Relaxed surfaces of AgLiNa2Te4Ba4F4 (P-4m2)

Miller indices refer to the conventional cell with roughly a = 4.5 Å, c = 20.0 Å. A slab's termination, or an adsorbate's site, needn't be the most stable one. Unless it was free, the lattice is the bulk crystal's, which may come from another functional.

A (112) slab (4 Ag, 16 Ba, 16 F, 4 Li, 8 Na and 16 Te atoms), relaxed in r2SCAN+rVV10 with the first 24 atoms held:
64
Lattice="6.4133 0 0 0 20.3298 0 0 0 27.9489" pbc="T T F"
Ba 4.81 0.223 11.846
Ba 4.81 10.424 11.858
Na 1.603 12.193 12.447
Na 1.603 2.067 12.459
Li 3.207 7.13 12.453
Ag 3.207 17.295 12.453
Ba 4.81 3.836 13.048
Ba 4.81 14.037 13.06
Te 1.603 5.096 13.466
Te 1.603 15.226 13.455
F 3.207 1.496 13.959
F 0 1.576 13.986
F 3.207 11.672 13.963
F 0 11.752 13.99
Te 4.81 8.153 14.483
Te 4.81 18.352 14.494
Ba 1.603 9.413 14.901
Ba 1.603 19.541 14.889
Na 4.81 1.056 15.502
Li 0 6.119 15.496
Na 4.81 11.182 15.489
Ag 0 16.283 15.496
Ba 1.603 2.824 16.09
Ba 1.603 13.026 16.103
Te 4.925 0.426 7.916
Te 5.04 10.537 8.186
F 0.824 3.504 8.686
Ba 1.745 1.228 8.869
F 0.944 13.893 8.877
Ba 1.861 11.556 8.966
Ag 4.622 18.444 9.075
Li 5.878 8.36 9.337
Na 5.088 3.139 9.428
Na 5.23 13.25 9.442
Ba 1.285 16.14 9.852
Ba 1.514 5.387 10.104
Te 4.494 16.089 10.242
Te 4.714 6.125 10.309
F 3.23 2.449 10.88
F 3.33 12.501 11.04
F 6.173 2.405 11.236
Te 1.562 9.016 11.304
F 6.182 12.573 11.309
Te 1.568 19.31 11.364
F 2.975 0.675 16.64
Te 4.768 4.232 16.645
Te 4.775 14.268 16.584
F 2.966 10.844 16.713
F 0.123 0.748 16.909
F 0.023 10.8 17.069
Te 1.507 7.124 17.64
Te 1.288 17.489 17.707
Ba 4.72 7.861 17.845
Ba 4.492 17.439 18.097
Na 2.024 -0.001 18.507
Na 1.881 10.11 18.521
Li 2.671 4.889 18.612
Ag 1.415 15.135 18.874
Ba 5.068 1.693 18.983
Ba 4.952 12.02 19.08
F 4.151 19.686 19.072
F 4.03 9.745 19.263
Te 1.833 2.711 19.763
Te 1.719 12.823 20.033

A (112) slab (4 Ag, 16 Ba, 16 F, 4 Li, 8 Na and 16 Te atoms), relaxed in r2SCAN+rVV10 with the first 24 atoms held:
64
Lattice="6.4133 0 0 0 20.3298 0 0 0 27.3836" pbc="T T F"
F 0 2.508 11.855
F 3.207 2.588 11.881
F 0 12.684 11.858
F 3.207 12.764 11.885
Te 1.603 9.164 12.378
Te 1.603 19.364 12.389
Ba 4.81 0.223 12.785
Ba 4.81 10.424 12.797
Na 1.603 2.067 13.398
Li 3.207 7.13 13.391
Na 1.603 12.193 13.385
Ag 3.207 17.295 13.391
Ba 4.81 3.836 13.986
Ba 4.81 14.037 13.998
Te 1.603 5.096 14.405
Te 1.603 15.226 14.393
F 3.207 1.496 14.898
F 0 1.576 14.924
F 3.207 11.672 14.901
F 0 11.752 14.928
Te 4.81 8.153 15.421
Te 4.81 18.352 15.432
Ba 1.603 9.413 15.84
Ba 1.603 19.541 15.828
Ba 4.697 5.569 8.14
Ba 4.8 15.786 8.131
Te 1.565 17.276 8.085
Te 1.464 7.039 8.159
F 0.038 3.63 9.124
F 3.125 3.603 9.107
F 3.178 13.839 9.111
F 0.069 13.9 9.142
Te 4.784 0.038 9.335
Te 4.857 10.206 9.375
Ba 1.581 1.322 9.501
Ba 1.653 11.533 9.577
Ag 0.057 18.337 10.148
Li 0.011 8.165 10.2
Na 4.84 13.085 10.34
Na 4.802 2.912 10.357
Ba 1.663 15.151 10.743
Ba 1.588 4.888 10.773
Te 4.831 6.147 11.533
Te 4.917 16.3 11.517
Na 4.802 1.164 16.483
Li 0.007 6.094 16.484
Li 3.187 6.079 16.53
Na 4.803 11.321 16.467
Ag 0.073 16.274 16.545
Ag 3.115 16.267 16.576
Ba 1.603 2.781 16.911
Ba 1.603 12.996 16.937
Te 4.815 4.117 17.566
Te 4.811 14.242 17.68
F 0.089 0.463 17.827
F 3.069 0.504 17.821
F 0.082 10.634 17.823
F 3.087 10.66 17.83
Te 1.587 7.225 18.656
Ba 4.793 8.552 18.66
Ba 4.803 18.66 18.655
Te 1.599 17.397 18.829
Na 1.59 0.057 19.35
Na 1.585 10.202 19.35

A (113) slab (4 Ag, 16 Ba, 16 F, 4 Li, 8 Na and 16 Te atoms), relaxed in r2SCAN+rVV10 with the first 23 atoms held:
64
Lattice="6.4133 0 0 3.2067 21.5572 0 0 0 27.3163" pbc="T T F"
Ba 4.81 15.385 11.649
Na 4.81 2.188 12.235
Te 4.81 9.358 12.227
F 3.207 12.916 12.21
F 6.413 12.991 12.247
Te 8.017 16.506 12.209
Ba 1.603 10.546 12.82
Li 6.413 7.201 12.943
Ba 1.603 3.856 13.067
F 6.413 1.411 13.639
F 3.207 1.486 13.677
Te 4.81 5.044 13.659
Na 4.81 12.214 13.652
Te 4.81 19.453 13.678
Ba 8.017 20.575 14.237
Ag 6.413 17.264 14.378
Ba 8.017 13.954 14.519
Na 1.603 0.757 15.105
Te 1.603 7.927 15.097
F 6.413 11.485 15.08
F 3.207 11.56 15.117
Te 4.81 15.075 15.078
Ba 4.81 9.115 15.689
Te 1.818 0.81 7.707
Ba 5.019 1.32 8.029
F 5.539 3.671 8.522
Ba 7.938 16.243 8.88
Te 4.712 17.687 8.988
Ag 5.942 20.063 8.972
Na 1.31 3.52 9.284
Te 1.659 10.85 9.313
F 6.322 14.347 9.678
F 3.276 14.425 9.703
Ba 4.836 12.124 9.879
Li 2.814 8.654 10.167
Ba 4.668 5.159 10.301
Te 1.471 6.377 10.626
Te 8.041 20.842 10.744
Na 8.028 13.493 10.795
F 3.112 2.96 10.948
F 6.606 2.815 11.102
Ag 3.362 18.645 11.284
Ba 1.628 0.549 11.35
Ba 4.819 2.369 15.933
Li 3.29 5.782 15.852
F 3.443 0.176 16.276
Na 1.618 10.876 16.585
F 3.312 21.515 16.625
Te 1.572 3.794 16.665
Te 7.875 17.971 16.743
Ba 4.66 18.897 16.972
Ag 2.808 15.633 17.051
Ba 4.884 12.557 17.277
F 3.259 9.931 17.792
F 6.246 10.079 17.832
Na 7.755 20.821 18.033
Te 8.131 13.442 18.247
Ba 1.513 7.815 18.297
Te 4.706 6.664 18.431
Li 5.941 4.288 18.682
F 5.609 20.372 18.714
Ba 1.649 1.144 18.793
Na 4.732 9.512 19.298
Te 4.885 1.988 19.498

A (001) slab (2 Ag, 8 Ba, 8 F, 2 Li, 4 Na and 8 Te atoms), relaxed in r2SCAN+rVV10 with the first 22 atoms held:
32
Lattice="6.4133 0 0 0 6.4133 0 0 0 35.0917" pbc="T T F"
F 3.207 0 12.687
Na 4.81 1.603 12.702
F 0 3.207 12.687
Na 1.603 4.81 12.702
F 0 0 12.771
F 3.207 3.207 12.771
Ba 1.603 1.603 14.646
Ba 4.81 4.81 14.646
Te 4.81 1.603 15.899
Te 1.603 4.81 15.899
Ag 0 0 17.546
Ag 3.207 3.207 17.546
Te 1.603 1.603 19.193
Te 4.81 4.81 19.193
Ba 4.81 1.603 20.446
Ba 1.603 4.81 20.446
F 0 0 22.321
F 3.207 3.207 22.321
F 3.207 0 22.405
Na 1.603 1.603 22.389
F 0 3.207 22.405
Na 4.81 4.81 22.389
Li 3.207 0 8.028
Te 4.779 1.572 9.467
Te 1.635 4.841 9.467
Ba 1.577 1.629 10.842
Ba 4.836 4.784 10.842
Ba 4.784 1.577 24.25
Ba 1.629 4.836 24.25
Te 1.572 1.635 25.625
Te 4.841 4.779 25.625
Li 0 3.207 27.064
